Relaxed crystal structures

NdEuNi3As4 (P4mm), relaxed in r2SCAN:
{"group": "P4mm", "cell": {"a": 4.117, "c": 9.507}, "sites": [["Nd", "1a", 0, 0, 0], ["Eu", "1b", 0.5, 0.5, 0.4985], ["Ni", "1a", 0, 0, 0.3634], ["Ni", "2c", 0.5, 0, 0.7474], ["As", "1a", 0, 0, 0.6167], ["As", "1b", 0.5, 0.5, 0.8739], ["As", "2c", 0.5, 0, 0.2453]]}

NdNiSb (P63/mmc), relaxed in PBE:
{"group": "P6_3/mmc", "cell": {"a": 4.37, "c": 8.315}, "sites": [["Nd", "2a", 0, 0, 0], ["Ni", "2c", "1/3", "2/3", 0.25], ["Sb", "2d", "1/3", "2/3", 0.75]]}

NdNiBi (F-43m), relaxed in r2SCAN:
{"group": "F-43m", "cell": {"a": 6.595}, "sites": [["Nd", "4b", 0.5, 0.5, 0.5], ["Ni", "4c", 0.25, 0.25, 0.25], ["Bi", "4a", 0, 0, 0]]}

Nd2NiSb2 (P-4m2), relaxed in r2SCAN:
{"group": "P-4m2", "cell": {"a": 4.525, "c": 6.534}, "sites": [["Ni", "1a", 0, 0, 0], ["Nd", "2g", 0, 0.5, 0.2743], ["Sb", "2g", 0, 0.5, 0.7758]]}

NdMgNiSb2 (Pmm2), relaxed in r2SCAN:
{"group": "Pmm2", "cell": {"a": 4.283, "b": 4.48, "c": 6.396}, "sites": [["Ni", "1a", 0, 0, 0], ["Nd", "1b", 0, 0.5, 0.3141], ["Sb", "1c", 0.5, 0, 0.23], ["Mg", "1c", 0.5, 0, 0.7329], ["Sb", "1b", 0, 0.5, 0.8048]]}

Nd2NiAs2 (P-4m2), relaxed in PBE:
{"group": "P-4m2", "cell": {"a": 4.308, "c": 6.248}, "sites": [["Ni", "1a", 0, 0, 0], ["Nd", "2g", 0, 0.5, 0.2825], ["As", "2g", 0, 0.5, 0.7784]]}

NdNiSb (P4/nmm), relaxed in r2SCAN:
{"group": "P4/nmm", "origin": 2, "cell": {"a": 4.466, "c": 6.779}, "sites": [["Ni", "2a", 0.75, 0.25, 0], ["Nd", "2c", 0.25, 0.25, 0.7076], ["Sb", "2c", 0.25, 0.25, 0.2135]]}

Nd2NiPbSb (Pmm2), relaxed in PBE:
{"group": "Pmm2", "cell": {"a": 4.735, "b": 4.421, "c": 6.615}, "sites": [["Ni", "1a", 0, 0, 0], ["Nd", "1b", 0, 0.5, 0.2844], ["Pb", "1c", 0.5, 0, 0.2215], ["Nd", "1c", 0.5, 0, 0.7283], ["Sb", "1b", 0, 0.5, 0.7826]]}

Nd4Ni2PbSb3 (Pmm2), relaxed in r2SCAN:
{"group": "Pmm2", "cell": {"a": 4.6, "b": 4.486, "c": 13.12}, "sites": [["Ni", "1a", 0, 0, 0], ["Nd", "1b", 0, 0.5, 0.1426], ["Pb", "1c", 0.5, 0, 0.1144], ["Nd", "1c", 0.5, 0, 0.3691], ["Sb", "1b", 0, 0.5, 0.3947], ["Ni", "1a", 0, 0, 0.5055], ["Nd", "1b", 0, 0.5, 0.6429], ["Sb", "1c", 0.5, 0, 0.6158], ["Nd", "1c", 0.5, 0, 0.8647], ["Sb", "1b", 0, 0.5, 0.8934]]}

Nd4Ni2PbSb3 (Amm2), relaxed in r2SCAN:
{"group": "Amm2", "cell": {"a": 4.476, "b": 9.224, "c": 13.125}, "sites": [["Ni", "4d", 0, 0.2507, 0], ["Pb", "2a", 0, 0, 0.1128], ["Sb", "2a", 0, 0.5, 0.1116], ["Nd", "4e", 0.5, 0.2569, 0.1395], ["Nd", "2a", 0, 0, 0.8644], ["Nd", "2a", 0, 0.5, 0.8643], ["Sb", "4e", 0.5, 0.25, 0.8906]]}

Nd4Ni2PbSb3 (Cmm2), relaxed in r2SCAN:
{"group": "Cmm2", "cell": {"a": 9.184, "b": 8.972, "c": 6.564}, "sites": [["Ni", "4d", 0.2563, 0, 0], ["Pb", "2a", 0, 0, 0.2305], ["Sb", "2b", 0, 0.5, 0.2219], ["Nd", "4c", 0.25, 0.25, 0.2813], ["Nd", "2a", 0, 0, 0.7361], ["Nd", "2b", 0, 0.5, 0.724], ["Sb", "4c", 0.25, 0.25, 0.7838]]}

Nd4Ni2PbSb3 (R3m), relaxed in r2SCAN:
{"group": "R3m", "cell": {"a": 4.528, "c": 46.05}, "sites": [["Pb", "3a", 0, 0, 0], ["Ni", "3a", 0, 0, 0.0654], ["Nd", "3a", 0, 0, 0.1264], ["Sb", "3a", 0, 0, 0.2467], ["Nd", "3a", 0, 0, 0.3743], ["Sb", "3a", 0, 0, 0.4995], ["Ni", "3a", 0, 0, 0.5629], ["Nd", "3a", 0, 0, 0.6232], ["Sb", "3a", 0, 0, 0.7493], ["Nd", "3a", 0, 0, 0.8709]]}
